Relaxed point defects in LuNi4As2 (P42/mnm)

Each is one defect in a periodic cell, named by the atoms that it adds and removes. Nearby atoms may have rearranged, and its site needn't be the most stable one. Unless it was free, the lattice is the bulk crystal's, which may come from another functional.

One interstitial H atom (As8HLu4Ni16), relaxed in r2SCAN with the lattice free:
29
Lattice="0 0 -7.4395 -7.1744 0 18.5987 0 7.1743 -18.5987" pbc="T T T"
Ni -0.569 4.713 -16.778
Ni -2.4 6.574 -16.76
As -1.921 5.149 -14.911
Ni -0.557 4.726 -13.034
Ni -2.32 6.581 -13.024
Ni -1.049 2.988 -11.196
As -1.966 5.17 -11.178
Ni -4.144 6.076 -11.19
Ni -1.037 2.976 -7.452
Ni -4.138 5.996 -7.486
As -1.494 1.578 -5.613
Lu -3.513 3.608 -5.603
As -5.57 5.598 -5.599
As -1.472 1.623 -1.879
Lu -3.529 3.613 -1.883
As -5.549 5.642 -1.893
Ni -2.898 1.145 -0.031
Ni -5.993 4.233 -0.037
Ni -2.905 1.224 3.673
As -5.121 2.072 3.688
Ni -6.006 4.245 3.707
H -3.521 0.023 4.624
Ni -4.722 0.64 5.575
Ni -6.486 2.495 5.565
As -5.076 2.051 7.421
Ni -4.643 0.646 9.278
Ni -6.474 2.507 9.26
Lu -7.111 0.015 11.131
Lu -7.106 0.031 14.851
